Relaxed crystal structures

NaLaMnH7 (P-421m), relaxed in PBEsol:
{"group": "P-42_1m", "cell": {"a": 5.284, "c": 7.024}, "sites": [["La", "2a", 0, 0, 0], ["Na", "2b", 0, 0, 0.5], ["Mn", "2c", 0, 0.5, 0.2324], ["H", "2c", 0, 0.5, -0.0038], ["H", "4e", 0.2176, 0.7176, 0.2189], ["H", "4e", 0.0724, 0.5724, 0.4417], ["H", "4e", 0.2788, 0.7788, 0.7634]]}

NaLaReH7 (P-421m), relaxed in PBEsol:
{"group": "P-42_1m", "cell": {"a": 5.485, "c": 7.424}, "sites": [["La", "2a", 0, 0, 0], ["Na", "2b", 0, 0, 0.5], ["Re", "2c", 0, 0.5, 0.2266], ["H", "2c", 0, 0.5, -0.0141], ["H", "4e", 0.2219, 0.7219, 0.1902], ["H", "4e", 0.1101, 0.6101, 0.423], ["H", "4e", 0.271, 0.771, 0.7694]]}

NaLaTcH7 (P-421m), relaxed in r2SCAN:
{"group": "P-42_1m", "cell": {"a": 5.49, "c": 7.466}, "sites": [["La", "2a", 0, 0, 0], ["Na", "2b", 0, 0, 0.5], ["Tc", "2c", 0, 0.5, 0.2293], ["H", "2c", 0, 0.5, -0.0099], ["H", "4e", 0.2215, 0.7215, 0.1952], ["H", "4e", 0.1033, 0.6033, 0.4245], ["H", "4e", 0.2712, 0.7712, 0.7679]]}

BaCaMnH7 (P-421m), relaxed in PBEsol:
{"group": "P-42_1m", "cell": {"a": 5.389, "c": 7.381}, "sites": [["Ba", "2a", 0, 0, 0], ["Ca", "2b", 0, 0, 0.5], ["Mn", "2c", 0, 0.5, 0.286], ["H", "2c", 0, 0.5, 0.0605], ["H", "4e", 0.2109, 0.7109, 0.2507], ["H", "4e", 0.0954, 0.5954, 0.4708], ["H", "4e", 0.283, 0.783, 0.7179]]}
